Relaxed structures from a DFT study of randomly placed Au vacancies in AuAl2 (Fm-3m); 5.8 per 100 lattice sites, or 17% of the Au sites

They can include metastable forms, forms that only their symmetry keeps from distorting, and reference structures, such as a clean host or a free molecule. Many lattices were held, and may come from another functional. Learned potentials proposed many of the starting structures, and made any amorphous part.

A periodic cell (138 Al and 57 Au atoms), relaxed in PBEsol with the lattice free:
195
Lattice="5.9874 -8.9264 8.991 -11.7906 -8.8288 -3.0237 8.7904 -8.8589 -11.7934" pbc="T T T"
Al -1.666 -16.112 -13.227
Au -0.101 -17.64 -11.765
Au 2.946 -14.868 -11.72
Au 8.678 -8.845 -11.687
Al -1.75 -16.094 -10.466
Al -1.548 -13.383 -10.399
Al 4.515 -13.165 -10.448
Al 7.081 -10.441 -10.381
Al -1.611 -19.096 -10.257
Al 1.579 -19.055 -10.287
Al 1.388 -13.36 -10.307
Al 7.291 -13.291 -10.332
Al 4.277 -16.525 -10.215
Al -4.716 -16.007 -10.18
Al 4.464 -10.219 -10.221
Al 1.474 -16.34 -10.116
Au 5.816 -14.864 -8.908
Au -3.054 -11.929 -8.863
Au 2.923 -11.852 -8.888
Au -0.009 -20.513 -8.802
Au -3.105 -17.502 -8.804
Au -0.125 -14.879 -8.769
Au 8.695 -11.737 -8.8
Al 4.52 -7.658 -7.647
Al 4.403 -19.101 -7.538
Al -7.291 -13.293 -7.529
Al -4.441 -10.32 -7.453
Al 7.178 -10.089 -7.459
Al 1.453 -22.106 -7.365
Al 1.557 -18.942 -7.434
Al 4.257 -16.362 -7.413
Al 7.385 -16.25 -7.377
Al 4.369 -13.367 -7.364
Al -1.524 -13.259 -7.372
Al 1.428 -13.328 -7.363
Al -1.514 -10.367 -7.387
Al 4.395 -10.387 -7.395
Al -1.403 -18.884 -7.266
Al -4.317 -13.739 -7.254
Al 7.314 -13.348 -7.343
Al 10.302 -13.197 -7.315
Al 1.416 -10.369 -7.345
Al -2.014 -15.879 -7.08
Al -4.825 -16.605 -6.953
Al 0.941 -16.415 -6.972
Au -5.79 -11.955 -5.97
Au 2.942 -20.569 -5.936
Au 5.896 -17.714 -5.867
Au 2.863 -14.862 -5.898
Au 5.839 -11.813 -5.876
Au -2.939 -8.862 -5.897
Au 2.988 -8.881 -5.873
Au 8.877 -14.771 -5.85
Au -0.089 -11.855 -5.801
Al 4.584 -7.164 -4.795
Al -1.117 -16.507 -4.66
Al -3.933 -15.818 -4.582
Al -1.671 -13.624 -4.62
Al 1.39 -19.106 -4.468
Al -7.354 -13.341 -4.47
Al -7.366 -10.359 -4.498
Al -4.471 -10.295 -4.534
Al 1.617 -22.225 -4.365
Al -1.327 -19.262 -4.428
Al 4.475 -19.239 -4.356
Al 1.504 -13.26 -4.352
Al 4.393 -13.326 -4.376
Al 7.396 -13.277 -4.373
Al 1.475 -10.363 -4.371
Al 7.384 -10.41 -4.449
Al -10.343 -10.288 -4.437
Al -1.466 -7.395 -4.4
Al 1.431 -7.442 -4.407
Al -4.438 -7.324 -4.428
Al 1.507 -4.446 -4.41
Al 7.443 -22.267 -4.281
Al 4.316 -22.19 -4.316
Al 7.361 -19.256 -4.345
Al 1.514 -16.258 -4.273
Al 7.418 -16.273 -4.336
Al 10.341 -16.258 -4.343
Al 13.295 -16.287 -4.305
Al 4.447 -16.237 -4.346
Al 10.341 -13.266 -4.313
Al 10.467 -19.394 -4.167
Al -1.705 -10.566 -4.202
Al 4.556 -10.15 -4.232
Al -4.168 -12.958 -4.138
Au -2.867 -17.706 -3.084
Au -5.788 -14.788 -3.064
Au -8.845 -11.819 -2.987
Au 3.048 -6.007 -3.003
Au 0.069 -20.801 -2.866
Au 2.961 -17.783 -2.858
Au 8.9 -17.818 -2.855
Au -0.057 -14.708 -2.915
Au -0.072 -8.954 -2.872
Au -5.872 -8.871 -2.944
Au -2.949 -5.91 -2.858
Au 5.905 -20.794 -2.84
Au 11.855 -14.819 -2.786
Au 5.951 -14.729 -2.839
Au 3.004 -11.768 -2.82
Au 8.82 -11.738 -2.838
Al -4.22 -10.601 -1.857
Al 7.22 -9.875 -1.752
Al 4.701 -7.562 -1.672
Al -1.583 -13.01 -1.646
Al 1.653 -22.357 -1.526
Al -1.424 -19.209 -1.483
Al -4.32 -16.265 -1.526
Al -1.426 -16.288 -1.456
Al -7.302 -13.267 -1.509
Al -4.408 -13.321 -1.455
Al -10.332 -10.29 -1.499
Al -7.4 -10.3 -1.46
Al -7.397 -7.359 -1.506
Al 1.552 -7.439 -1.474
Al 1.509 -4.498 -1.499
Al 1.52 -19.302 -1.37
Al 4.43 -19.282 -1.36
Al 7.412 -19.298 -1.375
Al 4.463 -16.274 -1.383
Al 7.413 -16.268 -1.382
Al 10.379 -16.34 -1.378
Al 1.492 -16.206 -1.407
Al 10.289 -13.311 -1.391
Al 4.692 -10.42 -1.356
Al -1.526 -7.442 -1.389
Al -4.414 -4.406 -1.402
Al 1.378 -13.228 -1.333
Al 4.529 -13.217 -1.314
Al 1.308 -10.455 -1.267
Al -1.641 -10.294 -1.281
Al -4.304 -7.593 -1.32
Al -1.571 -4.321 -1.316
Al 7.349 -13.155 -1.24
Al 13.219 -16.333 -0.996
Au -2.842 -14.701 -0.032
Au -5.773 -11.682 -0.015
Au 3.068 -8.913 -0.012
Au 0.004 -5.954 0.019
Au 5.94 -17.792 0.107
Au 0.057 -17.741 0.064
Au 8.942 -14.845 0.148
Au 2.982 -14.728 0.085
Al -3.902 -10.166 1.026
Al -1.083 -10.554 1.284
Al -1.304 -13.29 1.425
Al 4.596 -10.466 1.446
Al 7.422 -10.48 1.353
Al -1.565 -7.605 1.386
Al -4.317 -16.253 1.477
Al -1.432 -16.24 1.525
Al 4.613 -13.283 1.492
Al 7.415 -13.294 1.525
Al -7.299 -13.191 1.488
Al -4.364 -13.246 1.487
Al 1.428 -13.21 1.49
Al 1.632 -10.395 1.507
Al 1.565 -7.383 1.491
Al 4.516 -7.403 1.502
Al -1.359 -19.277 1.572
Al 1.552 -16.28 1.592
Al 4.466 -16.271 1.584
Al 7.46 -16.345 1.614
Al 1.463 -4.439 1.559
Al 10.561 -13.619 1.761
Au -2.823 -11.723 2.865
Au 0.062 -8.914 2.924
Au -2.867 -17.763 3.031
Au -5.829 -14.753 2.957
Au 0.053 -14.784 3.05
Au 3.061 -11.887 3.006
Au 8.939 -11.881 3.037
Au 6.015 -8.941 2.97
Au 3.023 -5.893 3.033
Au 5.99 -14.816 3.063
Al -4.319 -13.232 4.426
Al -4.403 -16.285 4.5
Al 1.591 -13.363 4.548
Al -1.447 -13.28 4.484
Al -1.365 -10.37 4.508
Al 1.544 -10.383 4.49
Al 4.532 -10.398 4.514
Al 7.452 -10.403 4.531
Al 1.552 -7.441 4.48
Al 4.496 -7.438 4.482
Al -1.401 -16.287 4.557
Al 4.495 -13.369 4.571
Au -2.938 -14.781 5.997
Au 0.112 -11.881 6.023
Au 3.02 -8.948 6.018
Au 5.976 -11.892 6.07
Al 4.453 -10.443 7.565

A periodic cell (138 Al and 57 Au atoms), relaxed in PBEsol with the lattice free:
195
Lattice="8.9848 8.9777 -5.9952 -11.7916 8.8145 -2.9609 0.0041 8.7881 14.7088" pbc="T T T"
Al -4.188 16.476 -7.597
Al -1.41 16.342 -7.473
Au 0.116 11.924 -6.069
Au -2.886 14.784 -6.053
Al 7.326 10.604 -4.668
Al 1.632 13.406 -4.585
Al 4.499 7.419 -4.469
Al -4.329 10.335 -4.457
Al -1.352 10.421 -4.545
Al 1.555 10.426 -4.475
Al 4.549 10.523 -4.55
Al -7.352 13.259 -4.458
Al -4.355 13.335 -4.487
Al -1.393 13.337 -4.508
Al 4.666 13.374 -4.477
Al -4.378 16.259 -4.507
Al -1.372 16.277 -4.545
Al 1.65 16.326 -4.51
Au 6.002 8.967 -3.078
Au 2.982 5.95 -2.983
Au -5.827 8.825 -2.984
Au -8.9 11.719 -3.021
Au -2.86 11.849 -2.982
Au 3.062 11.929 -3.034
Au -5.897 14.793 -2.996
Au 0.11 14.816 -3.044
Au -2.857 17.735 -3.03
Au 0.06 8.974 -2.945
Al -10.507 10.17 -1.667
Al 7.468 10.436 -1.568
Al 1.568 13.356 -1.561
Al 1.616 16.335 -1.612
Al 1.45 4.504 -1.489
Al -7.313 7.358 -1.492
Al -4.29 7.437 -1.452
Al 1.466 7.409 -1.491
Al 4.446 7.51 -1.524
Al -7.379 10.295 -1.501
Al 4.463 10.399 -1.527
Al -1.24 13.239 -1.454
Al -7.394 13.273 -1.522
Al -4.384 13.306 -1.517
Al 4.52 13.46 -1.532
Al -4.331 16.228 -1.526
Al -1.376 16.262 -1.537
Al -4.35 19.196 -1.541
Al -1.34 19.224 -1.544
Al -1.51 4.262 -1.366
Al -4.269 4.362 -1.397
Al -1.54 7.594 -1.365
Al -4.261 10.261 -1.446
Al -1.377 10.44 -1.44
Al 1.426 10.63 -1.359
Au -5.869 11.781 -0.057
Au 5.985 11.919 -0.095
Au -2.835 20.738 -0.102
Au -5.75 5.924 0.017
Au -0.098 5.966 0.023
Au -8.871 8.821 -0.023
Au 2.885 8.986 0.01
Au -2.801 14.705 -0.031
Au 2.953 14.848 0.048
Au -5.836 17.702 -0.039
Au 0.184 17.706 -0.011
Al -1.606 10.034 1.096
Al 1.382 12.944 1.123
Al -1.268 22.218 1.297
Al 1.502 7.394 1.442
Al -4.145 7.544 1.379
Al -4.371 10.303 1.4
Al 4.496 10.41 1.412
Al -4.347 13.263 1.406
Al 4.442 13.321 1.436
Al 7.447 13.373 1.393
Al -4.365 16.22 1.432
Al -1.463 16.336 1.386
Al 1.861 19.033 1.449
Al -4.288 19.214 1.377
Al -1.339 19.251 1.394
Al 1.458 4.404 1.458
Al -1.591 4.481 1.481
Al 4.418 7.432 1.479
Al -10.379 10.29 1.467
Al -7.402 10.342 1.468
Al -10.426 13.33 1.49
Al -7.381 13.259 1.454
Al -7.538 16.39 1.544
Al -1.129 13.555 1.613
Al 1.135 15.788 1.64
Al 1.164 10.161 1.688
Al 3.927 16.525 1.799
Al -1.18 7.532 1.919
Au -2.716 11.737 2.757
Au 5.94 14.929 2.782
Au 0.237 20.688 2.8
Au -2.75 23.671 2.835
Au -0.075 2.953 2.92
Au -5.832 8.878 2.945
Au 2.883 11.811 2.899
Au -5.852 14.74 2.895
Au -2.837 17.76 2.949
Au 2.908 5.962 2.997
Au -8.94 11.83 2.974
Au -2.912 6.029 3.103
Al -0.897 10.127 3.806
Al 1.353 13.545 4.115
Al -1.113 15.981 4.104
Al 1.833 16.424 4.093
Al 0.946 7.394 4.214
Al 7.559 16.322 4.237
Al -7.387 19.086 4.178
Al -4.316 13.159 4.297
Al -1.355 13.207 4.334
Al 4.506 13.324 4.291
Al 7.459 13.412 4.345
Al -10.56 13.454 4.307
Al -7.355 16.271 4.307
Al 1.741 19.21 4.254
Al -1.324 22.112 4.298
Al -3.999 10.153 4.416
Al -7.416 10.284 4.437
Al 4.494 10.38 4.371
Al -7.297 13.212 4.392
Al -4.343 16.248 4.36
Al 4.596 16.329 4.425
Al -4.285 19.267 4.447
Al -1.428 19.369 4.392
Al -4.152 22.053 4.376
Al -1.372 4.587 4.599
Al -4.536 7.4 4.624
Al 1.845 9.943 4.552
Al -1.871 7.856 4.777
Au 0.159 17.697 5.641
Au 0.142 11.644 5.685
Au -2.825 14.72 5.75
Au 0.113 23.717 5.715
Au -5.758 11.651 5.825
Au 6.008 11.871 5.82
Au -8.848 14.781 5.776
Au 2.998 14.781 5.753
Au -5.902 17.749 5.831
Au 6.109 17.834 5.834
Au 3.178 20.718 5.772
Al 1.683 7.489 6.893
Al -1.49 10.054 6.984
Al -1.391 19.211 7.145
Al -1.448 22.06 7.067
Al -1.167 7.039 7.181
Al -4.283 10.004 7.193
Al 1.552 13.239 7.209
Al -4.341 16.199 7.246
Al -1.334 16.221 7.188
Al -4.251 19.23 7.187
Al 1.635 19.21 7.192
Al -4.28 21.99 7.186
Al 1.651 22.232 7.219
Al 1.6 10.265 7.277
Al -1.364 13.144 7.255
Al -7.317 13.179 7.253
Al -4.321 13.235 7.256
Al 4.493 13.32 7.298
Al -7.368 16.237 7.321
Al 1.553 16.243 7.28
Al 4.557 16.268 7.259
Al 7.52 16.269 7.292
Al 4.737 19.346 7.398
Al -10.154 16.295 7.522
Al -7.501 19.009 7.506
Au 0.093 8.727 8.67
Au -2.893 11.625 8.695
Au -5.843 14.715 8.732
Au 0.081 14.709 8.744
Au 6.057 14.78 8.749
Au -2.821 17.695 8.702
Au 3.081 17.752 8.723
Au -5.811 20.59 8.744
Au 3.044 11.773 8.771
Al -9.982 18.866 9.951
Al -7.488 16.287 10.131
Al -4.448 10.157 10.169
Al -1.399 10.216 10.226
Al 1.518 10.26 10.189
Al -4.346 13.203 10.228
Al -1.4 13.171 10.221
Al 4.522 13.298 10.226
Al -4.319 16.171 10.206
Al 1.545 16.274 10.23
Al -7.266 19.101 10.241
Al 1.517 13.217 10.28
Al -7.302 13.271 10.272
Al -1.378 16.204 10.267
Al -10.493 16.363 10.445
Au 0.044 11.665 11.801
Au -2.838 14.678 11.75
Al -1.16 10.063 13.449

A periodic cell (138 Al and 57 Au atoms), relaxed in PBEsol with the lattice free:
195
Lattice="11.8372 -2.9075 8.8429 3.0008 14.8172 0.0381 -5.9423 2.9897 14.7974" pbc="T T T"
Al 1.347 1.55 1.357
Al 4.415 13.419 1.41
Al 1.44 7.43 1.517
Al 1.501 10.354 1.516
Al 1.443 4.241 1.584
Au 2.883 0.097 2.869
Au 2.988 11.901 2.947
Au 2.924 5.899 2.974
Al 1.356 1.61 4.32
Al 4.44 1.497 4.4
Al -1.431 1.588 4.394
Al 1.371 4.423 4.416
Al 4.474 4.452 4.443
Al 1.448 7.447 4.445
Al 7.474 7.391 4.405
Al 1.483 10.389 4.433
Al 4.44 7.412 4.451
Al 4.463 10.397 4.459
Al 7.45 10.39 4.466
Al 1.505 13.297 4.537
Al 4.483 13.372 4.463
Al 7.402 13.392 4.451
Au 5.922 0.025 5.931
Au 2.921 2.97 5.894
Au 5.984 5.93 5.939
Au -0.051 5.971 5.945
Au 8.944 8.864 5.947
Au 2.953 8.928 5.959
Au 0.011 11.787 6.024
Au 5.952 11.867 5.972
Au 2.994 14.864 5.952
Al 7.414 -1.47 7.426
Al -1.514 1.483 7.437
Al 1.473 1.508 7.443
Al 4.42 1.499 7.426
Al 7.434 1.515 7.406
Al 10.364 1.49 7.385
Al -1.544 4.494 7.442
Al 1.465 4.482 7.414
Al 4.417 4.486 7.361
Al 7.487 7.371 7.411
Al -1.504 7.515 7.408
Al 4.486 7.45 7.419
Al 7.429 10.361 7.444
Al 10.395 10.416 7.383
Al 10.347 4.471 7.477
Al 1.363 7.522 7.463
Al 4.488 10.362 7.489
Al 1.528 13.322 7.453
Al 7.447 13.345 7.482
Al 4.458 13.352 7.458
Al 7.57 4.591 7.605
Al 10.3 7.295 7.56
Al 1.451 10.307 7.612
Au 8.947 -0.007 8.93
Au 11.851 2.937 8.93
Au -0.027 3.002 8.919
Au 5.957 3.05 8.878
Au 2.936 6.041 8.886
Au 11.858 8.899 8.87
Au 2.923 -0.011 8.962
Au 6.041 8.817 9.004
Au 8.889 11.801 8.988
Au 3.016 11.876 9.03
Au 0.051 14.751 9.004
Al 10.11 4.658 10.221
Al 7.625 7.053 10.175
Al -1.398 7.57 10.202
Al 13.461 10.554 10.209
Al 4.431 1.511 10.345
Al 7.382 1.495 10.341
Al 4.345 4.464 10.263
Al 1.416 7.652 10.254
Al 10.541 -1.396 10.431
Al -1.469 1.501 10.406
Al -1.535 4.524 10.366
Al 1.451 4.519 10.352
Al -1.269 10.345 10.356
Al 10.498 10.417 10.399
Al 10.371 13.376 10.413
Al 1.334 1.366 10.501
Al 10.389 1.499 10.478
Al 4.596 7.278 10.506
Al 10.183 7.696 10.511
Al 4.756 10.474 10.461
Al 1.337 10.567 10.492
Al -1.331 13.202 10.544
Al 7.371 13.181 10.497
Al 7.813 9.897 10.578
Al 4.614 13.244 10.61
Al 1.743 13.538 10.587
Al 7.019 4.586 10.787
Au 2.964 3.012 11.833
Au 8.788 3.065 11.833
Au 11.721 6.024 11.791
Au -0.008 6.066 11.794
Au -2.906 8.954 11.833
Au 3.025 9.017 11.778
Au 5.839 0.028 11.881
Au -2.95 2.96 11.911
Au 11.936 11.899 11.86
Al 7.426 7.54 12.921
Al 4.68 4.712 12.952
Al 7.365 10.515 13.088
Al 1.215 13.197 13.131
Al 4.059 13.746 13.137
Al 10.403 1.503 13.229
Al 4.519 7.495 13.228
Al 10.315 10.28 13.201
Al -1.355 10.555 13.197
Al 4.569 10.661 13.196
Al 7.205 13.279 13.236
Al 1.719 16.096 13.206
Al 7.36 1.495 13.311
Al 1.433 1.621 13.294
Al 1.478 4.546 13.283
Al 10.269 4.531 13.294
Al -1.556 4.62 13.329
Al 1.562 7.471 13.283
Al 10.266 7.505 13.344
Al 1.455 10.415 13.28
Al -1.499 13.334 13.319
Al 10.419 13.364 13.34
Al -1.559 7.382 13.393
Al -1.61 16.463 13.436
Al 4.578 1.781 13.461
Al -4.363 4.467 13.502
Al -4.295 7.353 13.48
Al 7.147 4.142 13.753
Au 3.119 5.928 14.718
Au 8.69 6 14.728
Au 5.996 8.965 14.664
Au 8.908 11.855 14.709
Au 2.939 11.983 14.685
Au 5.895 14.875 14.718
Au 8.872 0.08 14.787
Au -0.075 3.084 14.754
Au -0.01 8.92 14.758
Au -2.957 11.859 14.814
Au 0.007 14.883 14.75
Al 4.653 4.229 15.902
Al 7.259 1.805 16.063
Al -1.641 4.62 16.139
Al 4.404 1.515 16.179
Al 1.526 4.522 16.209
Al -1.612 7.414 16.163
Al 1.537 7.425 16.199
Al 1.513 10.418 16.237
Al 4.452 10.429 16.164
Al 7.458 10.401 16.249
Al 4.437 13.4 16.24
Al 7.434 13.391 16.2
Al 1.459 1.587 16.261
Al 4.618 7.337 16.289
Al 10.396 7.33 16.336
Al 7.356 7.522 16.306
Al -1.492 10.371 16.3
Al 10.381 10.417 16.316
Al -1.468 13.379 16.285
Al 1.485 13.412 16.283
Al 10.403 13.351 16.273
Al 1.481 16.372 16.277
Al 7.13 4.798 16.533
Au 5.942 0.12 17.637
Au 3.051 3.091 17.7
Au 8.795 3.138 17.704
Au -0.026 5.974 17.662
Au 3.041 8.893 17.68
Au 5.946 11.897 17.688
Au 8.923 8.891 17.819
Au 0.018 11.875 17.763
Au 2.986 14.896 17.779
Al 4.583 4.582 19.132
Al 7.283 7.343 19.12
Al 4.513 7.362 19.139
Al 7.414 1.539 19.203
Al 1.507 1.576 19.206
Al 4.472 1.573 19.241
Al 1.478 4.507 19.207
Al 1.482 7.451 19.187
Al 4.475 10.417 19.197
Al 7.411 10.422 19.237
Al 4.479 13.375 19.244
Al 7.431 13.418 19.169
Al 10.386 13.422 19.228
Al 7.363 4.558 19.301
Au 2.961 6.003 20.7
Au 5.893 8.894 20.719
Au 8.895 11.949 20.7
Au 5.979 14.894 20.734
Au 5.98 3 20.794
Al 7.398 7.428 22.217
Al 7.379 10.425 22.155
Al 7.451 13.429 22.248
Al 4.554 1.42 22.307
